Relaxed structures: Imma BaAg2(011) on P21/c Pt5Se4(10-2)

5 cells of BaAg2(011) on 2 of Pt5Se4(10-2), with [31-1] along [010]; the film is strained by +3.2% and −2.5% in the plane and +0.2% along its normal. The learned potential PET-MAD placed the film on the substrate, for up to three pairs of terminations. DFT then relaxed up to 6 Å on each side of the interface, with the rest of the substrate held and the rest of the film rigid, and the same atoms of each slab alone.

The interface (40 Ag, 20 Ba, 60 Pt and 48 Se atoms), relaxed in r2SCAN+rVV10:
168
Lattice="9.2729 0 0 0 15.523 0 0 0 38.4" pbc="T T F"
Se 1.597 6.617 7.292
Se 6.234 6.617 7.292
Se 0.719 14.374 7.288
Se 5.355 14.374 7.288
Pt 3.965 12.371 7.647
Pt 8.601 12.371 7.647
Pt 2.992 4.614 7.652
Pt 7.628 4.614 7.652
Se 0.108 2.904 7.796
Se 4.744 2.904 7.796
Se 2.209 10.665 7.792
Se 6.846 10.665 7.792
Pt 3.988 0.528 8.474
Pt 8.625 0.528 8.474
Pt 2.97 8.295 8.478
Pt 7.606 8.295 8.478
Pt 4.55 6.183 9.033
Pt 9.186 6.183 9.033
Pt 2.406 13.94 9.028
Pt 7.043 13.94 9.028
Pt 1.43 4.025 9.62
Pt 6.066 4.025 9.62
Pt 0.891 11.787 9.618
Pt 5.527 11.787 9.618
Se 2.516 1.717 9.993
Se 7.152 1.717 9.993
Se 4.44 9.482 9.996
Se 9.077 9.482 9.996
Pt 1.461 7.732 10.53
Pt 6.098 7.732 10.53
Pt 0.861 15.492 10.528
Pt 5.497 15.492 10.528
Se 2.834 5.716 10.758
Se 7.471 5.716 10.758
Se 4.119 13.476 10.756
Se 8.755 13.476 10.756
Se 0.598 3.505 11.928
Se 5.234 3.505 11.928
Se 1.718 11.267 11.929
Se 6.355 11.267 11.929
Pt 3.855 1.51 12.106
Pt 8.492 1.51 12.106
Pt 3.101 9.271 12.108
Pt 7.738 9.271 12.108
Se 0.176 7.547 12.593
Se 4.813 7.547 12.593
Se 2.142 15.308 12.593
Se 6.778 15.308 12.593
Pt 3.881 5.192 13.068
Pt 8.517 5.192 13.068
Pt 3.074 12.954 13.068
Pt 7.71 12.954 13.068
Pt 2.318 3.083 13.642
Pt 6.955 3.083 13.642
Pt 0 10.845 13.642
Pt 4.636 10.845 13.642
Pt 0.756 0.974 14.216
Pt 5.392 0.974 14.216
Pt 1.563 8.736 14.216
Pt 6.199 8.736 14.216
Se 2.495 6.381 14.69
Se 7.131 6.381 14.69
Se 4.46 14.143 14.69
Se 9.097 14.143 14.69
Pt 0.774 4.662 15.174
Pt 5.414 4.656 15.177
Pt 1.532 12.415 15.178
Pt 6.185 12.422 15.175
Se 4.021 2.652 15.336
Se 2.927 10.413 15.327
Se 8.65 2.659 15.365
Se 7.582 10.425 15.363
Se 6.434 0.476 16.54
Se 0.534 8.223 16.535
Se 5.197 8.234 16.533
Se 1.764 0.445 16.562
Pt 3.81 6.216 16.707
Pt 8.421 6.212 16.721
Pt 3.114 13.942 16.737
Pt 7.82 13.981 16.735
Se 2.183 4.444 17.24
Se 4.757 12.174 17.216
Se 6.759 4.441 17.317
Se 0.198 12.22 17.305
Pt 3.216 2.072 17.641
Pt 3.753 9.859 17.661
Pt 8.438 9.873 17.733
Pt 7.823 2.079 17.774
Pt 2.232 7.738 18.208
Pt 6.88 7.769 18.235
Pt 4.732 15.467 18.175
Pt 0.11 15.492 18.3
Pt 6.158 13.345 18.741
Pt 0.729 5.567 18.765
Pt 5.328 5.687 18.82
Pt 1.605 13.357 18.903
Se 0.065 3.117 19.508
Se 2.42 10.925 19.494
Se 7.1 11.076 19.498
Se 4.397 3.09 19.614
Pt 1.802 1.493 19.816
Pt 0.731 9.231 19.833
Pt 5.364 9.378 19.783
Pt 6.21 1.4 19.855
Se 3.975 7.408 19.949
Se 7.562 14.914 19.92
Se 8.593 7.182 19.95
Se 3.129 14.97 20.007
Ba 6.949 4.319 21.019
Ag 0.485 11.995 21.255
Ba 4.54 12.381 21.322
Ba 2.261 5.36 21.379
Ba 0.3 15.511 22.015
Ba 7.781 9.261 22.067
Ag 3.055 2.277 22.26
Ag 4.441 8.981 22.394
Ag 5.696 1.134 22.502
Ag 1.918 10.084 22.764
Ag 0.276 3.332 23.189
Ag 5.701 6.497 23.221
Ag 7.83 12.608 23.154
Ag 3.45 15.19 23.162
Ag 8.572 6.043 23.279
Ag 1.777 13.003 23.661
Ag 4.005 4.303 24.136
Ag 7.772 1.335 24.347
Ag 0.84 7.959 24.265
Ag 5.898 10.652 24.289
Ag 5.095 1.853 25.141
Ag 1.414 5.15 25.147
Ag 7.192 8.011 25.217
Ag 3.312 11.172 25.159
Ba 5.584 14.014 25.302
Ag 8.941 14.348 25.258
Ba 1.875 1.627 25.439
Ba 3.799 7.862 25.418
Ba 7.236 4.459 25.493
Ba 9.22 10.923 25.477
Ba 7.676 1.129 27.729
Ba 3.966 4.234 27.729
Ba 0.257 7.338 27.729
Ba 5.821 10.443 27.729
Ba 2.112 13.548 27.729
Ag 4.32 0.796 27.82
Ag 0.611 3.901 27.82
Ag 6.175 7.005 27.82
Ag 2.466 10.11 27.82
Ag 8.03 13.214 27.82
Ag 1.773 1.505 28.826
Ag 7.337 4.61 28.826
Ag 3.627 7.714 28.826
Ag 9.191 10.819 28.826
Ag 5.482 13.923 28.826
Ag 5.756 2.599 30.125
Ag 2.047 5.703 30.125
Ag 7.611 8.808 30.125
Ag 3.901 11.912 30.125
Ag 0.192 15.017 30.125
Ag 6.851 0.127 30.733
Ag 3.142 3.231 30.733
Ag 8.705 6.336 30.733
Ag 4.996 9.441 30.733
Ag 1.287 12.545 30.733
Ba 9.093 2.952 31.168
Ba 5.383 6.056 31.168
Ba 1.674 9.161 31.168
Ba 7.238 12.265 31.168
Ba 3.529 15.37 31.168

The strained slab of Imma BaAg2(011) alone (40 Ag and 20 Ba atoms), relaxed in r2SCAN+rVV10:
60
Lattice="9.2729 0 0 0 15.523 0 0 0 22.4" pbc="T T F"
Ba 6.012 2.881 6.584
Ba 2.302 5.988 6.583
Ba 7.863 9.089 6.581
Ba 4.15 12.196 6.575
Ba 0.447 15.3 6.579
Ag 2.694 2.602 7.039
Ag 8.257 5.71 7.037
Ag 4.546 8.811 7.035
Ag 0.834 11.916 7.036
Ag 6.404 15.018 7.034
Ag 3.782 0.121 7.616
Ag 0.071 3.229 7.619
Ag 5.637 6.332 7.613
Ag 1.927 9.438 7.626
Ag 7.483 12.534 7.606
Ag 7.766 1.224 8.925
Ag 4.059 4.333 8.93
Ag 0.354 7.439 8.926
Ag 5.911 10.542 8.923
Ag 2.204 13.646 8.928
Ag 1.515 5.044 9.944
Ag 7.08 8.149 9.946
Ag 3.366 11.251 9.946
Ba 1.858 1.603 10.039
Ag 5.223 1.941 9.953
Ba 7.421 4.707 10.039
Ba 3.718 7.813 10.042
Ba 9.268 10.917 10.04
Ba 5.57 14.02 10.037
Ag 8.938 14.364 9.953
Ba 7.651 1.11 12.385
Ba 3.941 4.215 12.385
Ba 0.232 7.319 12.385
Ba 5.796 10.424 12.385
Ba 2.087 13.528 12.385
Ag 4.295 0.777 12.476
Ag 0.586 3.881 12.476
Ag 6.15 6.986 12.476
Ag 2.441 10.091 12.476
Ag 8.005 13.195 12.476
Ag 1.748 1.486 13.482
Ag 7.312 4.59 13.482
Ag 3.603 7.695 13.482
Ag 9.166 10.8 13.482
Ag 5.457 13.904 13.482
Ag 5.731 2.579 14.781
Ag 2.022 5.684 14.781
Ag 7.586 8.789 14.781
Ag 3.876 11.893 14.781
Ag 0.167 14.998 14.781
Ag 6.826 0.107 15.389
Ag 3.116 3.212 15.389
Ag 8.68 6.317 15.389
Ag 4.971 9.421 15.389
Ag 1.262 12.526 15.389
Ba 9.068 2.932 15.825
Ba 5.359 6.037 15.825
Ba 1.649 9.142 15.825
Ba 7.213 12.246 15.825
Ba 3.504 15.351 15.825
